Relaxed structures from a DFT study of the aqueous equilibrium [Cu(H2O)4]⁺ + C4H5NO4²⁻ ⇌ [Cu(C4H5NO4)(H2O)]⁻ + 3 H2O; ligand, in any protonation state: iminodiacetate

They can include metastable forms and fragments. Learned potentials proposed many of the starting structures.

A dissolved species (4 C, 1 Cu, 7 H, 1 N and 5 O atoms, charge -1, singlet), relaxed in B3LYP-D4 in a continuum of water:
18
pbc="F F F"
Cu -0.256 1.338 -1.239
N -0.398 -0.498 0.057
C -1.647 -0.255 0.775
C -2.041 1.228 0.881
O -1.566 2.049 0.017
O -2.849 1.558 1.771
C 0.777 -0.575 0.925
C 2.094 -0.913 0.21
O 2.124 -0.979 -1.058
O 3.083 -1.116 0.955
H -0.474 -1.357 -0.487
H -2.471 -0.736 0.223
H -1.646 -0.685 1.791
H 0.917 0.395 1.43
H 0.644 -1.326 1.727
O 1.205 0.989 -2.515
H 0.911 0.708 -3.396
H 1.595 0.176 -2.066

A dissolved species (4 C, 1 Cu, 5 H, 1 N and 4 O atoms, charge -1, singlet), relaxed in B3LYP-D4 in a continuum of water:
15
pbc="F F F"
Cu -1.744 -0.379 -0.786
N 0.282 0.453 -0.297
C 0.03 0.956 1.044
C -1.443 1.348 1.314
O -2.37 0.868 0.565
O -1.67 2.093 2.287
C 1.1 -0.731 -0.514
C 0.51 -1.739 -1.53
O -0.747 -1.702 -1.797
O 1.287 -2.581 -2.021
H 0.533 1.203 -0.938
H 0.261 0.168 1.78
H 0.656 1.826 1.304
H 2.125 -0.494 -0.843
H 1.192 -1.29 0.432

A dissolved species (4 C, 1 Cu, 11 H, 1 N and 7 O atoms, charge -1, singlet), relaxed in B3LYP-D4 in a continuum of water:
24
pbc="F F F"
Cu -0.223 0.235 1.298
N 0.479 -0.892 -0.336
C 0.852 0.013 -1.438
C 1.782 1.121 -0.925
O 2.755 0.766 -0.198
O 1.509 2.312 -1.236
C -0.309 -2.05 -0.795
C -1.724 -1.701 -1.298
O -2.035 -2.082 -2.453
O -2.51 -1.08 -0.518
H 1.348 -1.266 0.052
H 1.376 -0.536 -2.246
H -0.055 0.459 -1.865
H 0.222 -2.579 -1.604
H -0.421 -2.74 0.056
O -2.07 -0.504 1.989
O 1.617 0.765 2.322
O -0.736 2.33 0.535
H 1.605 1.653 2.711
H -2.693 0.192 2.245
H -0.03 2.533 -0.116
H -2.324 -0.772 1.051
H 2.205 0.835 1.533
H -0.621 2.987 1.238

A dissolved species (4 C, 1 Cu, 7 H, 1 N and 5 O atoms, charge -1, singlet), relaxed in B3LYP-D4 in a continuum of water:
18
pbc="F F F"
Cu -0.176 -3.116 -1.396
N 0.219 0.604 1.125
C -1.194 0.353 0.731
C -1.332 -0.835 -0.219
O -0.297 -1.583 -0.311
O -2.418 -0.999 -0.79
C 1.061 1.293 0.104
C 0.997 2.82 0.295
O 0.491 3.236 1.37
O 1.488 3.509 -0.631
H 0.649 -0.291 1.393
H -1.601 1.264 0.274
H -1.766 0.135 1.645
H 2.1 0.964 0.243
H 0.734 1.001 -0.901
O -0.043 -4.619 -2.455
H 0.223 1.22 1.955
H 0.865 -4.955 -2.434

A dissolved species with 12 outer waters (4 C, 1 Cu, 31 H, 1 N and 17 O atoms, charge -1, singlet), relaxed in B3LYP-D4 in a continuum of water:
54
pbc="F F F"
Cu -1.412 1.046 -0.061
N -1.275 -0.925 1.015
C -2.504 -0.945 1.805
C -3.08 0.446 2.094
O -2.743 1.415 1.333
O -3.897 0.561 3.035
C -0.058 -0.967 1.824
C 1.24 -0.976 1.02
O 1.194 -0.949 -0.247
O 2.308 -1.02 1.685
H -1.277 -1.707 0.362
H -3.286 -1.47 1.235
H -2.389 -1.48 2.762
H -0.029 -0.086 2.486
H -0.032 -1.853 2.487
O -0.028 1.149 -1.452
H -0.352 0.846 -2.35
H 0.547 0.411 -1.13
O 3.355 1.3 -3.384
H 3.452 0.553 -2.747
H 2.853 1.99 -2.893
O -5.145 2.99 3.551
H -4.694 3.549 2.885
H -4.727 2.111 3.401
O -4.688 -1.548 4.611
H -4.395 -0.799 4.038
H -5.435 -1.194 5.115
O 4.825 -1.271 0.645
H 5.122 -2.169 0.854
H 3.913 -1.206 1.027
O -0.737 0.133 -3.79
H 0.099 0.097 -4.336
H -1.428 0.512 -4.353
O 3.443 -0.936 -1.756
H 2.62 -0.919 -1.201
H 4.142 -1.095 -1.085
O -3.554 4.033 1.438
H -2.789 4.546 1.741
H -3.237 3.098 1.412
O 1.631 -0.119 -5.018
H 1.83 -1.018 -4.661
H 2.235 0.468 -4.499
O 2.146 -2.524 -3.672
H 1.278 -2.537 -3.207
H 2.742 -2.085 -3.024
O 2.339 -1.065 4.425
H 2.322 -1.046 3.436
H 3.276 -0.989 4.656
O -0.284 -2.234 -2.267
H -0.608 -1.473 -2.791
H 0.137 -1.823 -1.483
O 1.775 3.169 -2.026
H 2.168 3.493 -1.201
H 1.093 2.515 -1.744

A dissolved species with 12 outer waters (4 C, 1 Cu, 29 H, 1 N and 16 O atoms, charge -1, singlet), relaxed in B3LYP-D4 in a continuum of water:
51
pbc="F F F"
Cu -1.034 -0.649 0.632
N 1.072 -0.975 1.248
C 0.999 -0.75 2.679
C -0.122 0.231 3.079
O -1.134 0.372 2.297
O -0.016 0.836 4.165
C 1.338 -2.291 0.702
C 0.488 -2.614 -0.544
O -0.615 -1.992 -0.732
O 0.901 -3.506 -1.32
H 1.606 -0.245 0.767
H 0.764 -1.698 3.192
H 1.939 -0.374 3.116
H 2.395 -2.451 0.431
H 1.078 -3.064 1.445
O 0.715 3.52 0.308
H -0.06 3.355 0.893
H 0.323 3.515 -0.598
O 3.254 -5.241 1.918
H 3.21 -5.142 0.937
H 2.708 -4.516 2.257
O -0.899 -1.092 -3.323
H -0.938 -1.4 -2.39
H -0.487 -1.862 -3.775
O 0.898 0.89 -2.864
H 0.272 0.148 -3.084
H 1.454 1.001 -3.65
O 2.235 1.266 -0.393
H 1.728 2.037 -0.051
H 1.8 1.061 -1.247
O 0.384 -3.482 -4.018
H -0.241 -4.185 -4.251
H 0.519 -3.572 -3.043
O 3.153 -4.953 -0.839
H 3.008 -5.797 -1.292
H 2.336 -4.421 -1.018
O -2.798 2.592 -0.768
H -3.527 3.213 -0.992
H -2.519 2.832 0.14
O -1.619 2.985 1.757
H -1.5 2.019 1.917
H -1.657 3.339 2.672
O -1.368 3.214 4.547
H -0.946 2.324 4.457
H -2.193 3.052 5.029
O -0.502 3.22 -2.178
H -1.352 2.948 -1.754
H -0.063 2.384 -2.455
O -4.867 4.312 -1.521
H -4.554 5.223 -1.637
H -5.564 4.382 -0.849

A dissolved species with 12 outer waters (4 C, 1 Cu, 33 H, 1 N and 18 O atoms, charge -1, singlet), relaxed in B3LYP-D4 in a continuum of water:
57
pbc="F F F"
Cu -0.772 -0.289 -0.43
N -0.444 -1.278 1.249
C -1.543 -0.966 2.185
C -1.932 0.514 2.212
O -1.547 1.262 1.27
O -2.675 0.894 3.157
C 0.875 -1.024 1.861
C 2.064 -1.513 1.04
O 1.87 -2.383 0.135
O 3.182 -1.038 1.354
H -0.504 -2.276 1.031
H -2.441 -1.517 1.864
H -1.301 -1.296 3.208
H 0.99 0.051 2.046
H 0.94 -1.533 2.841
O 1.711 -1.329 -2.472
H 0.826 -1.48 -2.873
H 1.692 -1.779 -1.604
O -1.364 0.626 -2.055
H -0.715 1.306 -2.411
H -2.172 1.138 -1.789
O -3.642 3.434 2.802
H -3.298 2.511 2.931
H -4.336 3.542 3.47
O 2.255 1.163 -1.488
H 3.24 1.21 -1.548
H 2.025 0.264 -1.834
O -3.546 -0.739 5.175
H -3.232 -0.18 4.422
H -4.42 -1.053 4.899
O 0.376 2.427 -2.919
H 0.558 2.348 -3.867
H 1.182 2.065 -2.464
O 3.93 -3.625 -1.215
H 3.193 -3.203 -0.706
H 3.618 -3.632 -2.132
O -3.399 1.794 -0.727
H -2.836 1.65 0.064
H -3.78 2.688 -0.57
O 5.279 -1.297 -0.342
H 4.54 -1.205 0.314
H 5.013 -2.101 -0.837
O -4.335 4.22 0.251
H -4.136 3.944 1.18
H -5.297 4.325 0.221
O -0.248 -3.885 -0.811
H 0.503 -3.361 -0.452
H -0.67 -3.281 -1.442
O 5.005 1.083 -1.625
H 5.305 1.003 -2.543
H 5.152 0.186 -1.223
O -0.797 -1.551 -3.698
H -1.348 -2.325 -3.506
H -1.2 -0.817 -3.185
O 1.015 2.424 0.705
H 0.17 1.978 0.907
H 1.42 1.906 -0.025
